Relaxed structures from a DFT study of MoO2I adsorbed on Mo(110) precovered with 6.2 O per nm²

They can include metastable forms and reference structures, such as a clean host or a free molecule. Learned potentials proposed many of the starting structures, and made any amorphous part.

A slab (IMo65O9), relaxed in rev-vdW-DF2 with the first 32 atoms held:
75
Lattice="10.9074 0 0 -3.6358 10.2836 0 0 0 22.5" pbc="T T F"
Mo 0 0 6
Mo 2.727 0 6
Mo 5.454 0 6
Mo 8.181 0 6
Mo -0.909 2.571 6
Mo 1.818 2.571 6
Mo 4.545 2.571 6
Mo 7.272 2.571 6
Mo -1.818 5.142 6
Mo 0.909 5.142 6
Mo 3.636 5.142 6
Mo 6.363 5.142 6
Mo -2.727 7.713 6
Mo 0 7.713 6
Mo 2.727 7.713 6
Mo 5.454 7.713 6
Mo 0.909 1.285 8.226
Mo 3.636 1.285 8.226
Mo 6.363 1.285 8.226
Mo 9.089 1.285 8.226
Mo 0 3.856 8.226
Mo 2.727 3.856 8.226
Mo 5.454 3.856 8.226
Mo 8.181 3.856 8.226
Mo -0.909 6.427 8.226
Mo 1.818 6.427 8.226
Mo 4.545 6.427 8.226
Mo 7.272 6.427 8.226
Mo -1.818 8.998 8.226
Mo 0.909 8.998 8.226
Mo 3.636 8.998 8.226
Mo 6.363 8.998 8.226
Mo 5.441 0.04 10.423
Mo -0.9 2.563 10.436
Mo 1.844 2.554 10.443
Mo 4.52 2.582 10.403
Mo 7.259 2.57 10.429
Mo -0.031 7.69 10.441
Mo 8.147 7.71 10.406
Mo 2.739 0.013 10.451
Mo 10.9 0.017 10.482
Mo 0.896 5.133 10.535
Mo 3.635 5.12 10.494
Mo 6.347 5.133 10.484
Mo 9.07 5.125 10.493
Mo 2.74 7.691 10.455
Mo 5.436 7.706 10.522
Mo 4.568 10.265 10.518
Mo -1.869 8.956 12.543
Mo 6.264 1.363 12.555
Mo 7.302 6.475 12.638
Mo 0.962 8.937 12.568
Mo 0.835 1.283 12.674
Mo 9.016 1.365 12.678
Mo 0.122 3.824 12.696
Mo 2.824 3.793 12.689
Mo 5.555 3.87 12.664
Mo 8.322 3.862 12.679
Mo -0.984 6.497 12.735
Mo 1.851 6.465 12.722
Mo 3.549 9.093 12.703
Mo 3.599 1.262 12.793
Mo 6.38 8.929 12.807
Mo 4.392 6.496 12.871
O 7.553 0.488 13.819
O 6.935 4.84 13.814
O 10.365 0.43 13.862
O -1.22 4.797 13.879
O 1.507 4.792 13.852
O 4.197 4.793 13.879
O 4.834 8.101 13.949
O 0.442 7.453 14.005
Mo -0.498 9.384 14.562
O 3.58 0.873 14.786
I 8.006 7.901 15.213

A slab (IMo65O9), relaxed in rev-vdW-DF2 with the first 32 atoms held:
75
Lattice="10.9074 0 0 -3.6358 10.2836 0 0 0 22.5" pbc="T T F"
Mo 0 0 6
Mo 2.727 0 6
Mo 5.454 0 6
Mo 8.181 0 6
Mo -0.909 2.571 6
Mo 1.818 2.571 6
Mo 4.545 2.571 6
Mo 7.272 2.571 6
Mo -1.818 5.142 6
Mo 0.909 5.142 6
Mo 3.636 5.142 6
Mo 6.363 5.142 6
Mo -2.727 7.713 6
Mo 0 7.713 6
Mo 2.727 7.713 6
Mo 5.454 7.713 6
Mo 0.909 1.285 8.226
Mo 3.636 1.285 8.226
Mo 6.363 1.285 8.226
Mo 9.089 1.285 8.226
Mo 0 3.856 8.226
Mo 2.727 3.856 8.226
Mo 5.454 3.856 8.226
Mo 8.181 3.856 8.226
Mo -0.909 6.427 8.226
Mo 1.818 6.427 8.226
Mo 4.545 6.427 8.226
Mo 7.272 6.427 8.226
Mo -1.818 8.998 8.226
Mo 0.909 8.998 8.226
Mo 3.636 8.998 8.226
Mo 6.363 8.998 8.226
Mo 2.701 0.009 10.441
Mo 1.803 2.581 10.447
Mo 0.878 5.152 10.425
Mo 3.661 5.156 10.416
Mo 7.256 10.256 10.408
Mo 5.414 0.021 10.495
Mo 8.152 0.028 10.466
Mo 4.538 2.596 10.469
Mo 7.248 2.603 10.488
Mo 9.992 2.572 10.466
Mo 6.384 5.134 10.462
Mo 9.084 5.146 10.457
Mo -2.725 7.709 10.476
Mo -0.027 7.723 10.508
Mo 2.7 7.734 10.511
Mo 5.465 7.711 10.481
Mo 2.646 4.011 12.549
Mo 9.09 1.221 12.6
Mo 0.825 1.282 12.592
Mo 4.56 6.45 12.647
Mo 6.238 9.001 12.643
Mo 3.569 1.366 12.675
Mo 8.167 3.799 12.681
Mo -0.84 6.449 12.695
Mo 7.333 6.37 12.747
Mo 1.871 6.481 12.677
Mo 3.582 9.041 12.676
Mo -1.915 9.066 12.683
Mo 6.319 1.272 12.756
Mo -0.085 3.926 12.773
Mo 5.335 3.923 12.776
Mo 0.756 9.168 12.779
O 5.949 7.401 13.843
O 7.8 2.129 13.854
O 6.826 4.709 13.893
O -2.217 7.406 13.851
O 0.533 7.387 13.877
O 3.278 7.403 13.851
O 2.318 9.94 13.925
O 3.806 3.022 14.003
Mo 1.749 2.689 14.538
O 0.245 3.711 14.757
I 2.796 0.074 15.253

A slab (IMo65O9), relaxed in rev-vdW-DF2 with the first 32 atoms held:
75
Lattice="10.9074 0 0 -3.6358 10.2836 0 0 0 22.5" pbc="T T F"
Mo 0 0 6
Mo 2.727 0 6
Mo 5.454 0 6
Mo 8.181 0 6
Mo -0.909 2.571 6
Mo 1.818 2.571 6
Mo 4.545 2.571 6
Mo 7.272 2.571 6
Mo -1.818 5.142 6
Mo 0.909 5.142 6
Mo 3.636 5.142 6
Mo 6.363 5.142 6
Mo -2.727 7.713 6
Mo 0 7.713 6
Mo 2.727 7.713 6
Mo 5.454 7.713 6
Mo 0.909 1.285 8.226
Mo 3.636 1.285 8.226
Mo 6.363 1.285 8.226
Mo 9.089 1.285 8.226
Mo 0 3.856 8.226
Mo 2.727 3.856 8.226
Mo 5.454 3.856 8.226
Mo 8.181 3.856 8.226
Mo -0.909 6.427 8.226
Mo 1.818 6.427 8.226
Mo 4.545 6.427 8.226
Mo 7.272 6.427 8.226
Mo -1.818 8.998 8.226
Mo 0.909 8.998 8.226
Mo 3.636 8.998 8.226
Mo 6.363 8.998 8.226
Mo 2.76 0.003 10.419
Mo 5.434 0.046 10.426
Mo 4.521 2.59 10.404
Mo -0.032 7.693 10.438
Mo 8.152 7.719 10.403
Mo 10.878 0.014 10.48
Mo 1.82 2.556 10.471
Mo 7.28 2.557 10.463
Mo 9.999 2.563 10.462
Mo 3.627 5.125 10.497
Mo 6.346 5.137 10.492
Mo 9.073 5.131 10.482
Mo 0.892 5.152 10.52
Mo 2.726 7.705 10.455
Mo 5.417 7.713 10.511
Mo 4.541 10.278 10.496
Mo 0.936 1.264 12.564
Mo 6.274 1.369 12.553
Mo 7.276 6.483 12.634
Mo 0.914 8.949 12.577
Mo -1.916 9.004 12.565
Mo 2.811 3.833 12.692
Mo 5.525 3.89 12.672
Mo 8.253 3.904 12.667
Mo -1.027 6.467 12.724
Mo 1.797 6.46 12.716
Mo 6.334 8.919 12.713
Mo 3.521 9.104 12.684
Mo 3.623 1.284 12.779
Mo 9.084 1.41 12.817
Mo 0.083 3.852 12.752
Mo 4.341 6.498 12.865
O 7.612 0.494 13.814
O 6.902 4.88 13.827
O -0.307 2.127 13.892
O -1.279 4.802 13.91
O 1.51 4.799 13.885
O 4.185 4.818 13.894
O 4.822 8.127 13.907
O 0.386 7.445 13.99
Mo -0.476 9.443 14.576
O 3.657 0.915 14.78
I 7.879 8.162 15.166

A slab (IMo65O9), relaxed in rev-vdW-DF2 with the first 32 atoms held:
75
Lattice="10.9074 0 0 -3.6358 10.2836 0 0 0 22.5" pbc="T T F"
Mo 0 0 6
Mo 2.727 0 6
Mo 5.454 0 6
Mo 8.181 0 6
Mo -0.909 2.571 6
Mo 1.818 2.571 6
Mo 4.545 2.571 6
Mo 7.272 2.571 6
Mo -1.818 5.142 6
Mo 0.909 5.142 6
Mo 3.636 5.142 6
Mo 6.363 5.142 6
Mo -2.727 7.713 6
Mo 0 7.713 6
Mo 2.727 7.713 6
Mo 5.454 7.713 6
Mo 0.909 1.285 8.226
Mo 3.636 1.285 8.226
Mo 6.363 1.285 8.226
Mo 9.089 1.285 8.226
Mo 0 3.856 8.226
Mo 2.727 3.856 8.226
Mo 5.454 3.856 8.226
Mo 8.181 3.856 8.226
Mo -0.909 6.427 8.226
Mo 1.818 6.427 8.226
Mo 4.545 6.427 8.226
Mo 7.272 6.427 8.226
Mo -1.818 8.998 8.226
Mo 0.909 8.998 8.226
Mo 3.636 8.998 8.226
Mo 6.363 8.998 8.226
Mo 5.462 0.032 10.446
Mo -0.904 2.57 10.428
Mo 1.842 2.563 10.445
Mo 4.523 2.58 10.406
Mo 7.262 2.572 10.426
Mo -0.034 7.696 10.433
Mo 8.126 7.696 10.419
Mo 2.737 0.012 10.455
Mo 8.194 0.008 10.492
Mo 10.89 0.031 10.478
Mo 0.893 5.14 10.521
Mo 3.623 5.146 10.514
Mo 6.357 5.117 10.469
Mo 9.072 5.125 10.492
Mo 2.728 7.705 10.487
Mo 5.435 7.735 10.484
Mo -1.902 8.952 12.535
Mo 6.281 1.333 12.555
Mo 0.891 8.989 12.564
Mo 0.859 1.321 12.666
Mo 9.013 1.376 12.661
Mo 2.832 3.838 12.7
Mo 5.561 3.845 12.669
Mo 0.121 3.856 12.686
Mo 8.316 3.874 12.672
Mo -0.949 6.508 12.725
Mo 4.514 6.456 12.675
Mo 7.188 6.489 12.673
Mo 3.579 1.299 12.806
Mo 1.754 6.497 12.788
Mo 3.554 8.987 12.825
Mo 6.359 8.972 12.761
O 7.596 0.406 13.807
O 10.367 0.436 13.828
O 6.942 4.81 13.831
O -1.237 4.846 13.868
O 1.49 4.765 13.895
O 4.244 4.794 13.852
O 3.236 7.364 13.949
O 0.38 7.524 14.052
Mo -0.556 9.415 14.562
O 3.543 0.906 14.787
I 7.83 7.956 15.172

A slab (IMo65O9), relaxed in rev-vdW-DF2 with the first 32 atoms held:
75
Lattice="10.9074 0 0 -3.6358 10.2836 0 0 0 22.5" pbc="T T F"
Mo 0 0 6
Mo 2.727 0 6
Mo 5.454 0 6
Mo 8.181 0 6
Mo -0.909 2.571 6
Mo 1.818 2.571 6
Mo 4.545 2.571 6
Mo 7.272 2.571 6
Mo -1.818 5.142 6
Mo 0.909 5.142 6
Mo 3.636 5.142 6
Mo 6.363 5.142 6
Mo -2.727 7.713 6
Mo 0 7.713 6
Mo 2.727 7.713 6
Mo 5.454 7.713 6
Mo 0.909 1.285 8.226
Mo 3.636 1.285 8.226
Mo 6.363 1.285 8.226
Mo 9.089 1.285 8.226
Mo 0 3.856 8.226
Mo 2.727 3.856 8.226
Mo 5.454 3.856 8.226
Mo 8.181 3.856 8.226
Mo -0.909 6.427 8.226
Mo 1.818 6.427 8.226
Mo 4.545 6.427 8.226
Mo 7.272 6.427 8.226
Mo -1.818 8.998 8.226
Mo 0.909 8.998 8.226
Mo 3.636 8.998 8.226
Mo 6.363 8.998 8.226
Mo 2.756 0 10.428
Mo 8.167 0.019 10.447
Mo 4.529 2.581 10.417
Mo -0.04 7.698 10.434
Mo 8.129 7.711 10.423
Mo 5.461 0.035 10.456
Mo 10.874 0.03 10.475
Mo -0.91 2.574 10.451
Mo 1.825 2.569 10.471
Mo 7.28 2.56 10.466
Mo 3.615 5.143 10.506
Mo 6.354 5.122 10.483
Mo 9.068 5.138 10.482
Mo 0.89 5.156 10.503
Mo 2.713 7.713 10.478
Mo 5.416 7.736 10.476
Mo 0.958 1.307 12.569
Mo 6.337 1.32 12.561
Mo -1.963 9.014 12.578
Mo 0.839 8.995 12.568
Mo 6.28 9.005 12.616
Mo 0.08 3.907 12.743
Mo 2.814 3.865 12.705
Mo 5.535 3.853 12.686
Mo 8.247 3.934 12.659
Mo 4.455 6.436 12.659
Mo -1.004 6.492 12.709
Mo 7.159 6.517 12.69
Mo 3.613 1.313 12.797
Mo 9.116 1.447 12.76
Mo 1.698 6.469 12.795
Mo 3.511 8.958 12.78
O 7.736 0.342 13.772
O 6.905 4.859 13.849
O -0.292 2.172 13.881
O 1.499 4.767 13.945
O 4.229 4.801 13.868
O -1.303 4.861 13.898
O 3.193 7.364 13.935
O 0.322 7.511 14.045
Mo -0.519 9.43 14.586
O 3.663 0.896 14.779
I 7.584 8.271 15.086

A slab (Mo64O7), relaxed in rev-vdW-DF2 with the first 32 atoms held:
71
Lattice="10.9074 0 0 -3.6358 10.2836 0 0 0 22.5" pbc="T T F"
Mo 0 0 6
Mo 2.727 0 6
Mo 5.454 0 6
Mo 8.181 0 6
Mo -0.909 2.571 6
Mo 1.818 2.571 6
Mo 4.545 2.571 6
Mo 7.272 2.571 6
Mo -1.818 5.142 6
Mo 0.909 5.142 6
Mo 3.636 5.142 6
Mo 6.363 5.142 6
Mo -2.727 7.713 6
Mo 0 7.713 6
Mo 2.727 7.713 6
Mo 5.454 7.713 6
Mo 0.909 1.285 8.226
Mo 3.636 1.285 8.226
Mo 6.363 1.285 8.226
Mo 9.089 1.285 8.226
Mo 0 3.856 8.226
Mo 2.727 3.856 8.226
Mo 5.454 3.856 8.226
Mo 8.181 3.856 8.226
Mo -0.909 6.427 8.226
Mo 1.818 6.427 8.226
Mo 4.545 6.427 8.226
Mo 7.272 6.427 8.226
Mo -1.818 8.998 8.226
Mo 0.909 8.998 8.226
Mo 3.636 8.998 8.226
Mo 6.363 8.998 8.226
Mo 10.903 0.006 10.438
Mo 1.811 2.58 10.447
Mo 0.881 5.139 10.444
Mo 3.628 5.139 10.444
Mo 9.07 5.159 10.442
Mo 2.704 0.021 10.452
Mo 5.427 0.018 10.481
Mo 8.159 0.031 10.469
Mo 4.53 2.583 10.464
Mo 7.252 2.602 10.475
Mo 9.991 2.586 10.459
Mo 6.367 5.141 10.47
Mo -0.022 7.72 10.497
Mo 2.709 7.711 10.508
Mo 5.461 7.714 10.48
Mo 8.175 7.721 10.484
Mo 9.108 1.232 12.604
Mo 0.84 1.286 12.603
Mo 3.523 1.372 12.602
Mo 0.002 3.883 12.568
Mo 2.718 3.92 12.585
Mo 6.261 1.32 12.731
Mo 8.236 3.82 12.701
Mo 5.378 3.962 12.666
Mo -0.846 6.41 12.707
Mo 1.871 6.437 12.698
Mo 4.556 6.484 12.667
Mo 3.554 9.042 12.672
Mo 6.211 8.991 12.661
Mo -1.943 9.06 12.67
Mo 0.715 9.159 12.721
Mo 7.341 6.383 12.76
O 7.781 2.136 13.818
O 0.517 7.428 13.831
O 6.825 4.707 13.857
O 3.245 7.413 13.861
O 5.952 7.396 13.873
O -2.19 7.458 13.85
O 2.223 9.97 13.871
